Relaxed structures from a DFT study of an adlayer of N(CH3)2 on Si-terminated PtSi(011) (axes b < a < c)

They can include metastable forms and reference structures, such as a clean host or a free molecule. Learned potentials proposed many of the starting structures, and made any amorphous part.

A slab (C14H42N7Pt48Si48), relaxed in rev-vdW-DF2 with the first 48 atoms held:
159
Lattice="13.2958 0 0 -5.9615 11.8844 0 0 0 25" pbc="T T F"
Si 6.135 1.099 6
Si 12.101 1.52 6
Si 1.321 4.07 6
Si 7.286 4.491 6
Si -3.494 7.041 6
Si 2.472 7.462 6
Si 4.988 10.012 6
Si -2.342 10.433 6
Pt 3.877 0.831 6.859
Pt 8.06 2.352 6.859
Pt -0.938 3.802 6.859
Pt 3.245 5.323 6.859
Pt 7.544 6.773 6.859
Pt -1.569 8.294 6.859
Pt 2.729 9.744 6.859
Pt 6.912 11.265 6.859
Pt 10.164 0.376 7.21
Pt 1.167 1.826 7.21
Pt 5.35 3.347 7.21
Pt 9.648 4.797 7.21
Pt 0.535 6.318 7.21
Pt 4.834 7.768 7.21
Pt -4.279 9.289 7.21
Pt 0.019 10.739 7.21
Si 7.906 0.108 8.069
Si 10.422 2.658 8.069
Si 3.091 3.079 8.069
Si 5.607 5.629 8.069
Si -1.723 6.051 8.069
Si 0.793 8.601 8.069
Si 6.758 9.022 8.069
Si -4.021 11.572 8.069
Si 4.608 0.151 9.099
Si 7.124 2.701 9.099
Si -0.206 3.122 9.099
Si 2.31 5.672 9.099
Si 8.275 6.093 9.099
Si -2.505 8.643 9.099
Si 3.461 9.065 9.099
Si 5.977 11.615 9.099
Pt 0.567 0.984 9.958
Pt 4.866 2.433 9.958
Pt 9.049 3.955 9.958
Pt 0.051 5.405 9.958
Pt 4.234 6.926 9.958
Pt 8.533 8.376 9.958
Pt -0.58 9.897 9.958
Pt 3.719 11.347 9.958
Pt 6.359 4.921 10.244
Pt 6.938 0.466 10.268
Pt 11.181 1.954 10.264
Pt 2.125 3.441 10.272
Pt -2.688 6.414 10.277
Pt 1.55 7.898 10.269
Pt 5.79 9.381 10.259
Pt -3.267 10.868 10.296
Si 2.861 1.295 11.078
Si 8.938 1.641 11.073
Si -1.962 4.267 11.082
Si 4.127 4.613 11.104
Si 6.507 7.234 11.074
Si -0.692 7.589 11.088
Si 1.703 10.209 11.082
Si 7.783 10.556 11.085
Si -0.455 1.194 12.282
Si 5.525 1.607 12.284
Si 8.061 4.161 12.295
Si 0.707 4.588 12.286
Si 3.228 7.134 12.271
Si 9.199 7.565 12.296
Si -1.596 10.105 12.304
Si 4.376 10.536 12.29
Pt 1.524 2.371 13.049
Pt 5.712 3.91 13.032
Pt 10.501 0.954 13.06
Pt 10.027 5.357 13.097
Pt 7.244 6.333 13.132
Pt 0.884 6.881 13.055
Pt 5.209 8.338 13.076
Pt -3.945 9.86 13.132
Pt 0.387 11.28 13.074
Pt 3.587 0.419 13.18
Pt 7.823 1.879 13.153
Pt -1.238 3.381 13.159
Pt 3.011 4.845 13.2
Pt -1.794 7.833 13.182
Pt 2.44 9.315 13.153
Pt 6.678 10.809 13.171
Si 1.33 0.164 14.147
Si 9.799 3.11 14.133
Si -1.001 5.691 14.146
Si 4.96 6.077 14.072
Si 7.436 8.662 14.122
Si 0.201 9.04 14.145
Si 2.649 11.634 14.126
Si 3.756 2.708 14.156
H 1.14 4.536 15.637
H 0.194 2.217 15.749
H 7.905 4.512 15.741
N 9.54 3.188 15.841
N -0.737 5.467 15.845
H -3.684 7.972 15.786
N 7.542 8.339 15.824
H -1.769 10.238 15.771
H 4.792 10.7 15.762
N 2.855 11.512 15.84
N 1.101 0.326 15.853
H 4.473 0.606 15.893
N 3.93 2.635 15.879
N 0.011 9.126 15.864
H 6.913 0.438 16.148
H 5.46 8.471 16.103
H 11.013 1.729 16.163
H 3.505 4.679 16.193
H 1.675 7.881 16.187
H -4.038 10.326 16.249
H -2.737 5.907 16.278
C 0.481 4.928 16.424
C 0.569 1.507 16.498
C 8.417 3.862 16.466
C 8.747 7.835 16.451
C -1.142 9.722 16.512
C 3.959 10.815 16.471
C 4.378 1.453 16.586
C 6.357 8.133 16.636
C 10.347 2.385 16.74
C 3.906 3.81 16.732
H 8.648 6.757 16.677
C 1.762 11.861 16.726
C -1.782 5.776 16.801
C 0.88 8.383 16.758
H 3.662 9.808 16.825
C -4.544 11.141 16.777
H 7.674 3.138 16.857
H 6.218 7.061 16.889
H 1.047 5.685 16.995
H -1.764 8.956 17.014
H 5.36 1.63 17.066
H 1.35 2.014 17.097
H 0.236 4.105 17.119
H 4.921 4.07 17.096
H -0.26 1.236 17.18
H 1.355 10.98 17.248
H 8.757 4.485 17.316
H 0.313 7.62 17.317
H -0.834 10.456 17.282
H 7.84 10.735 17.257
H 4.33 11.382 17.346
H 3.664 1.178 17.385
H 9.714 1.753 17.384
H 10.97 3.016 17.402
H -1.569 6.698 17.376
H 8.944 8.36 17.406
H 8.052 0.697 17.5
H -1.897 4.955 17.531
H 1.355 9.047 17.504
H 3.268 3.623 17.617
H 6.44 8.697 17.586
H -3.873 11.511 17.577

A slab (C14H42N7Pt48Si48), relaxed in rev-vdW-DF2 with the first 48 atoms held:
159
Lattice="13.2958 0 0 -5.9615 11.8844 0 0 0 25" pbc="T T F"
Si 6.135 1.099 6
Si 12.101 1.52 6
Si 1.321 4.07 6
Si 7.286 4.491 6
Si -3.494 7.041 6
Si 2.472 7.462 6
Si 4.988 10.012 6
Si -2.342 10.433 6
Pt 3.877 0.831 6.859
Pt 8.06 2.352 6.859
Pt -0.938 3.802 6.859
Pt 3.245 5.323 6.859
Pt 7.544 6.773 6.859
Pt -1.569 8.294 6.859
Pt 2.729 9.744 6.859
Pt 6.912 11.265 6.859
Pt 10.164 0.376 7.21
Pt 1.167 1.826 7.21
Pt 5.35 3.347 7.21
Pt 9.648 4.797 7.21
Pt 0.535 6.318 7.21
Pt 4.834 7.768 7.21
Pt -4.279 9.289 7.21
Pt 0.019 10.739 7.21
Si 7.906 0.108 8.069
Si 10.422 2.658 8.069
Si 3.091 3.079 8.069
Si 5.607 5.629 8.069
Si -1.723 6.051 8.069
Si 0.793 8.601 8.069
Si 6.758 9.022 8.069
Si -4.021 11.572 8.069
Si 4.608 0.151 9.099
Si 7.124 2.701 9.099
Si -0.206 3.122 9.099
Si 2.31 5.672 9.099
Si 8.275 6.093 9.099
Si -2.505 8.643 9.099
Si 3.461 9.065 9.099
Si 5.977 11.615 9.099
Pt 0.567 0.984 9.958
Pt 4.866 2.433 9.958
Pt 9.049 3.955 9.958
Pt 0.051 5.405 9.958
Pt 4.234 6.926 9.958
Pt 8.533 8.376 9.958
Pt -0.58 9.897 9.958
Pt 3.719 11.347 9.958
Pt 6.359 4.921 10.243
Pt 6.938 0.466 10.267
Pt 11.182 1.954 10.262
Pt 2.125 3.441 10.272
Pt -2.687 6.414 10.278
Pt 1.55 7.899 10.271
Pt 5.79 9.381 10.259
Pt -3.267 10.867 10.296
Si 2.861 1.295 11.077
Si 8.938 1.641 11.072
Si -1.962 4.267 11.082
Si 4.128 4.613 11.104
Si 6.507 7.234 11.074
Si -0.691 7.589 11.089
Si 1.703 10.209 11.084
Si 7.783 10.556 11.086
Si -0.453 1.194 12.282
Si 5.526 1.607 12.284
Si 8.063 4.161 12.296
Si 0.709 4.589 12.286
Si 3.228 7.134 12.272
Si 9.2 7.565 12.296
Si -1.596 10.104 12.304
Si 4.376 10.536 12.29
Pt 1.526 2.372 13.049
Pt 5.714 3.909 13.031
Pt 10.503 0.955 13.054
Pt 10.028 5.357 13.1
Pt 7.245 6.332 13.132
Pt 0.886 6.882 13.056
Pt 5.209 8.338 13.076
Pt -3.946 9.86 13.134
Pt 0.387 11.28 13.072
Pt 3.586 0.417 13.178
Pt 7.824 1.879 13.152
Pt -1.236 3.381 13.158
Pt 3.013 4.844 13.201
Pt -1.792 7.834 13.184
Pt 2.44 9.316 13.157
Pt 6.678 10.809 13.172
Si 1.329 0.166 14.148
Si 9.8 3.108 14.132
Si -0.998 5.69 14.146
Si 4.961 6.076 14.072
Si 7.435 8.661 14.122
Si 2.651 11.634 14.122
Si 3.76 2.706 14.154
Si 0.2 9.04 14.15
H 1.157 4.543 15.627
H 0.211 2.235 15.748
N 9.55 3.178 15.841
H 7.909 4.495 15.754
N -0.725 5.462 15.843
H -3.683 7.971 15.783
N 7.541 8.333 15.823
H -1.804 10.205 15.759
H 4.769 10.65 15.758
N 2.863 11.53 15.836
N 1.099 0.334 15.853
H 4.496 0.595 15.879
N 3.947 2.625 15.875
N 0.002 9.136 15.868
H 5.459 8.459 16.103
H 7.047 0.694 16.169
H 11.017 1.709 16.15
H 3.538 4.671 16.197
H 1.706 7.953 16.216
H -2.719 5.908 16.294
H -4.066 10.324 16.255
C 0.507 4.949 16.415
C 8.748 7.832 16.449
C 0.58 1.521 16.497
C 8.44 3.861 16.48
C -1.167 9.712 16.507
C 3.938 10.787 16.467
C 4.373 1.433 16.579
C 6.358 8.124 16.636
C 7.748 0.051 16.718
C 10.378 2.386 16.733
C 3.923 3.795 16.736
H 8.652 6.755 16.676
C -1.759 5.784 16.808
C 0.892 8.437 16.776
H 3.611 9.787 16.813
C -4.567 11.144 16.779
H 7.71 3.142 16.902
H 6.223 7.053 16.891
H 1.077 5.726 16.956
H -1.772 8.937 17.016
H 5.337 1.606 17.096
H 1.367 2.022 17.095
H 4.936 4.041 17.113
H 0.281 4.142 17.135
H 1.22 11.079 17.118
H -0.25 1.26 17.18
H 3.633 1.143 17.35
H 8.796 4.502 17.309
H 0.35 7.663 17.347
H -0.878 10.46 17.27
H 7.809 10.748 17.251
H 4.324 11.339 17.345
H 9.759 1.778 17.412
H 11.03 3.025 17.359
H -1.539 6.714 17.367
H 8.946 8.359 17.404
H 1.341 9.129 17.513
H 8.142 0.622 17.58
H 3.271 3.611 17.612
H -1.864 4.973 17.55
H 6.44 8.691 17.585
H -3.898 11.504 17.585

A slab (C14H42N7Pt48Si48), relaxed in rev-vdW-DF2 with the first 48 atoms held:
159
Lattice="13.2958 0 0 -5.9615 11.8844 0 0 0 25" pbc="T T F"
Si 6.135 1.099 6
Si 12.101 1.52 6
Si 1.321 4.07 6
Si 7.286 4.491 6
Si -3.494 7.041 6
Si 2.472 7.462 6
Si 4.988 10.012 6
Si -2.342 10.433 6
Pt 3.877 0.831 6.859
Pt 8.06 2.352 6.859
Pt -0.938 3.802 6.859
Pt 3.245 5.323 6.859
Pt 7.544 6.773 6.859
Pt -1.569 8.294 6.859
Pt 2.729 9.744 6.859
Pt 6.912 11.265 6.859
Pt 10.164 0.376 7.21
Pt 1.167 1.826 7.21
Pt 5.35 3.347 7.21
Pt 9.648 4.797 7.21
Pt 0.535 6.318 7.21
Pt 4.834 7.768 7.21
Pt -4.279 9.289 7.21
Pt 0.019 10.739 7.21
Si 7.906 0.108 8.069
Si 10.422 2.658 8.069
Si 3.091 3.079 8.069
Si 5.607 5.629 8.069
Si -1.723 6.051 8.069
Si 0.793 8.601 8.069
Si 6.758 9.022 8.069
Si -4.021 11.572 8.069
Si 4.608 0.151 9.099
Si 7.124 2.701 9.099
Si -0.206 3.122 9.099
Si 2.31 5.672 9.099
Si 8.275 6.093 9.099
Si -2.505 8.643 9.099
Si 3.461 9.065 9.099
Si 5.977 11.615 9.099
Pt 0.567 0.984 9.958
Pt 4.866 2.433 9.958
Pt 9.049 3.955 9.958
Pt 0.051 5.405 9.958
Pt 4.234 6.926 9.958
Pt 8.533 8.376 9.958
Pt -0.58 9.897 9.958
Pt 3.719 11.347 9.958
Pt 6.359 4.924 10.239
Pt 6.935 0.467 10.277
Pt 11.176 1.954 10.278
Pt 2.125 3.435 10.262
Pt -2.687 6.415 10.272
Pt 1.55 7.895 10.257
Pt 5.796 9.383 10.271
Pt -3.26 10.87 10.291
Si 2.856 1.295 11.099
Si 8.937 1.637 11.093
Si -1.96 4.267 11.076
Si 4.121 4.611 11.098
Si 6.509 7.232 11.08
Si -0.692 7.592 11.086
Si 1.701 10.209 11.073
Si 7.79 10.563 11.069
Si -0.448 1.207 12.288
Si 5.523 1.591 12.294
Si 8.057 4.153 12.29
Si 0.704 4.573 12.291
Si 3.237 7.132 12.272
Si 9.197 7.555 12.284
Si -1.593 10.103 12.307
Si 4.369 10.545 12.289
Pt 5.72 3.914 12.99
Pt 0.884 6.871 13.03
Pt 10.495 0.948 13.113
Pt 1.534 2.383 13.063
Pt 10.019 5.355 13.066
Pt 7.244 6.344 13.149
Pt 5.22 8.346 13.088
Pt 2.441 9.304 13.129
Pt -3.941 9.84 13.087
Pt 0.382 11.266 13.102
Pt 3.568 0.412 13.211
Pt 7.826 1.87 13.178
Pt -1.251 3.373 13.156
Pt 3.011 4.852 13.202
Pt -1.79 7.824 13.184
Pt 6.683 10.823 13.155
Si 3.775 2.722 14.129
Si -1.015 5.678 14.131
Si 4.96 6.07 14.069
Si 7.443 8.683 14.137
Si 0.212 9.011 14.143
Si 2.642 11.612 14.149
Si 1.312 0.112 14.161
Si 9.793 3.142 14.155
H 0.983 4.3 15.604
H 8.182 5.003 15.618
H 12.267 0.352 15.716
H 5.178 0.886 15.693
H 4.789 10.525 15.675
N 4.118 2.685 15.831
N 9.475 3.351 15.847
N -0.772 5.443 15.829
N 2.855 11.342 15.847
N 1.056 0.211 15.868
N 7.586 8.503 15.853
H -3.657 8.93 15.869
N 0.114 8.998 15.872
H -1.627 10.166 15.938
H 1.834 7.794 16.036
H 5.558 8.002 16.132
H 0.838 11.746 16.244
H 3.103 0.117 16.317
H 10.599 1.647 16.335
C 5.113 1.767 16.348
H 3.152 4.506 16.272
H -2.584 6.395 16.286
H 6.119 2.229 16.387
C 8.474 4.263 16.378
C 0.25 4.567 16.378
C 4.005 10.676 16.429
C 13.052 0.36 16.483
C 8.841 8.635 16.563
C -0.997 9.566 16.611
H 7.564 3.721 16.7
C 3.911 3.835 16.694
C 6.499 8.047 16.698
C 0.996 8.148 16.656
C 2.149 0.339 16.811
C 10.008 2.427 16.831
H -0.191 3.628 16.766
H 4.842 4.425 16.828
C -1.786 5.831 16.788
H 3.722 9.683 16.831
C 1.769 11.55 16.784
H -0.311 1.314 17.043
H 0.466 7.265 17.047
H 9.123 7.68 17.047
H 6.703 7.041 17.116
H -1.628 8.78 17.066
H 2.208 1.361 17.232
H 0.783 5.062 17.213
H 6.894 11.418 17.195
H 8.868 4.806 17.257
H -2.236 4.947 17.271
H 4.425 11.268 17.264
H 4.846 1.434 17.369
H 9.199 1.943 17.403
H -4.532 9.4 17.359
H -0.64 10.221 17.429
H 1.622 10.656 17.411
H 7.929 0.515 17.466
H 1.41 8.703 17.519
H 6.358 8.744 17.547
H 10.66 2.947 17.56
H -1.36 6.466 17.59
H -3.945 11.512 17.649
H 3.573 3.5 17.693

A slab (C14H42N7Pt48Si48), relaxed in rev-vdW-DF2 with the first 48 atoms held:
159
Lattice="13.2958 0 0 -5.9615 11.8844 0 0 0 25" pbc="T T F"
Si 6.135 1.099 6
Si 12.101 1.52 6
Si 1.321 4.07 6
Si 7.286 4.491 6
Si -3.494 7.041 6
Si 2.472 7.462 6
Si 4.988 10.012 6
Si -2.342 10.433 6
Pt 3.877 0.831 6.859
Pt 8.06 2.352 6.859
Pt -0.938 3.802 6.859
Pt 3.245 5.323 6.859
Pt 7.544 6.773 6.859
Pt -1.569 8.294 6.859
Pt 2.729 9.744 6.859
Pt 6.912 11.265 6.859
Pt 10.164 0.376 7.21
Pt 1.167 1.826 7.21
Pt 5.35 3.347 7.21
Pt 9.648 4.797 7.21
Pt 0.535 6.318 7.21
Pt 4.834 7.768 7.21
Pt -4.279 9.289 7.21
Pt 0.019 10.739 7.21
Si 7.906 0.108 8.069
Si 10.422 2.658 8.069
Si 3.091 3.079 8.069
Si 5.607 5.629 8.069
Si -1.723 6.051 8.069
Si 0.793 8.601 8.069
Si 6.758 9.022 8.069
Si -4.021 11.572 8.069
Si 4.608 0.151 9.099
Si 7.124 2.701 9.099
Si -0.206 3.122 9.099
Si 2.31 5.672 9.099
Si 8.275 6.093 9.099
Si -2.505 8.643 9.099
Si 3.461 9.065 9.099
Si 5.977 11.615 9.099
Pt 0.567 0.984 9.958
Pt 4.866 2.433 9.958
Pt 9.049 3.955 9.958
Pt 0.051 5.405 9.958
Pt 4.234 6.926 9.958
Pt 8.533 8.376 9.958
Pt -0.58 9.897 9.958
Pt 3.719 11.347 9.958
Pt 11.177 1.955 10.247
Pt 6.937 0.462 10.267
Pt 2.123 3.44 10.268
Pt 6.367 4.926 10.259
Pt -2.687 6.412 10.27
Pt 1.55 7.892 10.277
Pt 5.79 9.38 10.269
Pt -3.263 10.868 10.267
Si 2.853 1.295 11.078
Si 8.932 1.645 11.092
Si -1.976 4.262 11.09
Si 4.121 4.62 11.077
Si 6.518 7.237 11.074
Si -0.693 7.589 11.075
Si 1.703 10.204 11.095
Si 7.792 10.555 11.081
Si -0.43 1.19 12.289
Si 5.527 1.607 12.299
Si 8.054 4.168 12.278
Si 0.692 4.57 12.292
Si 3.211 7.135 12.301
Si 9.185 7.569 12.289
Si -1.581 10.12 12.297
Si 4.367 10.497 12.281
Pt 10.514 0.924 12.988
Pt 5.695 3.917 13.024
Pt 1.536 2.379 13.071
Pt 10.024 5.374 13.086
Pt 7.257 6.345 13.14
Pt 0.859 6.856 13.082
Pt 5.198 8.305 13.067
Pt -3.94 9.861 13.08
Pt 0.403 11.296 13.102
Pt 3.578 0.404 13.153
Pt 7.824 1.895 13.189
Pt -1.264 3.355 13.159
Pt 3.007 4.861 13.162
Pt -1.799 7.85 13.164
Pt 2.413 9.312 13.191
Pt 6.679 10.794 13.163
Si 1.329 0.147 14.142
Si 3.797 2.732 14.115
Si 9.757 3.094 14.135
Si -1.056 5.701 14.141
Si 5.018 6.058 14.128
Si 7.442 8.659 14.135
Si 2.666 11.638 14.111
Si 0.164 9.022 14.163
H 5.965 1.758 15.63
H 9.456 7.518 15.745
H 5.059 11.477 15.671
H -0.526 1.553 15.802
N 4.045 2.575 15.818
N 4.863 6.111 15.848
H 3.088 7.222 15.78
N 7.6 8.493 15.849
H -2.147 9.084 15.801
N 2.963 11.573 15.825
N 1.153 0.281 15.86
H 1.156 5.419 15.879
N -0.944 5.501 15.863
N -0.05 9.083 15.883
H 6.537 4.863 16.123
H 10.263 5.366 16.118
H 2.104 3.236 16.227
H 5.655 9.228 16.167
H -3.15 10.929 16.185
H 2.013 9.155 16.32
C 5.166 1.851 16.378
H 0.931 11.675 16.366
C 4.283 11.815 16.371
C 0.083 0.995 16.529
C 0.303 5.203 16.538
C 3.735 6.727 16.517
C 8.674 7.748 16.481
C -1.338 8.933 16.528
H 10.411 1.013 16.564
H 4.873 0.832 16.703
C -2.104 5.145 16.662
C 5.737 5.338 16.712
C 6.526 8.885 16.743
C -3.996 11.349 16.742
C 7.877 0.08 16.755
C 2.996 2.892 16.763
H 0.342 4.138 16.835
C 1.062 8.883 16.798
H 7.888 1.174 16.933
H 11.188 4.066 16.919
H 8.309 6.793 16.904
H -1.457 7.92 16.96
H 12.721 0.3 17.082
H 3.13 5.976 17.059
H 1.118 7.834 17.141
H 5.179 4.545 17.238
H -4.573 10.517 17.182
H 0.489 1.715 17.265
H 5.58 2.381 17.257
H 4.062 7.486 17.253
H -4.165 8.328 17.305
H -1.448 9.671 17.347
H 4.399 11.276 17.33
H 2.721 2.01 17.365
H 6.208 8.037 17.373
H 6.839 9.702 17.422
H 3.31 3.687 17.467
H 0.403 5.807 17.46
H 6.205 5.98 17.481
H 2.368 0.069 17.576
H -2.104 5.718 17.608
H 0.93 9.518 17.692
H 2.073 11.465 17.727

A slab (C16H48N8Pt48Si48), relaxed in rev-vdW-DF2 with the first 48 atoms held:
168
Lattice="13.2958 0 0 -5.9615 11.8844 0 0 0 25" pbc="T T F"
Si 6.135 1.099 6
Si 12.101 1.52 6
Si 1.321 4.07 6
Si 7.286 4.491 6
Si -3.494 7.041 6
Si 2.472 7.462 6
Si 4.988 10.012 6
Si -2.342 10.433 6
Pt 3.877 0.831 6.859
Pt 8.06 2.352 6.859
Pt -0.938 3.802 6.859
Pt 3.245 5.323 6.859
Pt 7.544 6.773 6.859
Pt -1.569 8.294 6.859
Pt 2.729 9.744 6.859
Pt 6.912 11.265 6.859
Pt 10.164 0.376 7.21
Pt 1.167 1.826 7.21
Pt 5.35 3.347 7.21
Pt 9.648 4.797 7.21
Pt 0.535 6.318 7.21
Pt 4.834 7.768 7.21
Pt -4.279 9.289 7.21
Pt 0.019 10.739 7.21
Si 7.906 0.108 8.069
Si 10.422 2.658 8.069
Si 3.091 3.079 8.069
Si 5.607 5.629 8.069
Si -1.723 6.051 8.069
Si 0.793 8.601 8.069
Si 6.758 9.022 8.069
Si -4.021 11.572 8.069
Si 4.608 0.151 9.099
Si 7.124 2.701 9.099
Si -0.206 3.122 9.099
Si 2.31 5.672 9.099
Si 8.275 6.093 9.099
Si -2.505 8.643 9.099
Si 3.461 9.065 9.099
Si 5.977 11.615 9.099
Pt 0.567 0.984 9.958
Pt 4.866 2.433 9.958
Pt 9.049 3.955 9.958
Pt 0.051 5.405 9.958
Pt 4.234 6.926 9.958
Pt 8.533 8.376 9.958
Pt -0.58 9.897 9.958
Pt 3.719 11.347 9.958
Pt 6.935 0.467 10.268
Pt 11.178 1.951 10.267
Pt 2.12 3.438 10.268
Pt 6.364 4.923 10.267
Pt -2.694 6.41 10.268
Pt 1.549 7.894 10.267
Pt 5.787 9.381 10.268
Pt -3.265 10.865 10.267
Si 2.852 1.295 11.076
Si 8.934 1.644 11.076
Si -1.962 4.266 11.076
Si 4.12 4.615 11.076
Si 6.519 7.237 11.076
Si -0.695 7.586 11.076
Si 1.705 10.208 11.076
Si 7.787 10.557 11.076
Si -0.448 1.198 12.287
Si 5.515 1.621 12.287
Si 8.034 4.17 12.287
Si 0.7 4.592 12.287
Si 3.219 7.141 12.287
Si 9.182 7.564 12.287
Si -1.595 10.112 12.287
Si 4.368 10.534 12.287
Pt 10.496 0.951 13.072
Pt 1.534 2.379 13.074
Pt 5.682 3.923 13.072
Pt 10.016 5.35 13.074
Pt 0.867 6.894 13.072
Pt 5.201 8.321 13.074
Pt -3.947 9.865 13.072
Pt 0.387 11.293 13.074
Pt 3.579 0.406 13.155
Pt 7.815 1.895 13.156
Pt -1.235 3.377 13.155
Pt 3.001 4.865 13.156
Pt 7.247 6.348 13.155
Pt -1.814 7.837 13.156
Pt 2.432 9.319 13.155
Pt 6.667 10.808 13.155
Si 1.323 0.15 14.125
Si 3.785 2.734 14.125
Si 9.805 3.121 14.126
Si -1.03 5.705 14.125
Si 4.99 6.092 14.126
Si 7.452 8.676 14.125
Si 0.176 9.063 14.126
Si 2.638 11.647 14.125
H -0.385 1.754 15.735
H 5.988 1.92 15.725
H 8.095 4.723 15.735
H 1.173 4.893 15.726
H 3.281 7.694 15.737
H -3.64 7.864 15.725
H -1.534 10.665 15.736
H 4.842 10.835 15.725
N 1.077 0.251 15.837
N 3.991 2.555 15.836
N 9.558 3.221 15.837
N -0.825 5.527 15.836
N 4.744 6.192 15.837
N 7.658 8.498 15.835
N -0.071 9.164 15.837
N 2.844 11.469 15.835
H 10.774 1.554 16.17
H 1.957 2.896 16.177
H 5.959 4.524 16.168
H -2.859 5.865 16.176
H 1.145 7.496 16.169
H 5.623 8.837 16.177
H -3.67 10.467 16.169
H 0.809 11.807 16.175
C 5.157 1.956 16.445
C 0.343 4.929 16.446
C 8.825 7.9 16.445
C 4.011 10.871 16.445
C 0.022 1.026 16.453
C 8.503 3.996 16.453
C 3.69 6.967 16.454
C -1.125 9.938 16.453
C 10.203 2.292 16.741
C 2.874 2.713 16.744
C 5.39 5.263 16.74
C -1.941 5.684 16.743
C 0.574 8.234 16.74
C 6.541 8.655 16.743
C -4.24 11.205 16.74
C 1.727 11.625 16.743
H 12.496 0.372 16.799
H 4.94 0.927 16.788
H 7.681 3.341 16.798
H 0.126 3.9 16.789
H 2.869 6.312 16.801
H 8.609 6.871 16.788
H -1.946 9.284 16.801
H 3.795 9.842 16.788
H 0.397 1.577 17.336
H 5.486 2.535 17.33
H 8.877 4.548 17.336
H 0.671 5.508 17.331
H 4.065 7.52 17.336
H -4.142 8.479 17.33
H -0.75 10.491 17.336
H 4.339 11.45 17.33
H 7.845 0.587 17.442
H 2.731 1.805 17.353
H 9.457 1.757 17.353
H 10.892 2.81 17.437
H 3.032 3.559 17.443
H 4.645 4.729 17.354
H -2.084 4.776 17.353
H 6.082 5.78 17.435
H -1.785 6.53 17.442
H -0.171 7.699 17.352
H 6.399 7.746 17.353
H 1.264 8.752 17.437
H 6.698 9.501 17.442
H -4.986 10.671 17.352
H 1.585 10.717 17.352
H -3.55 11.723 17.436
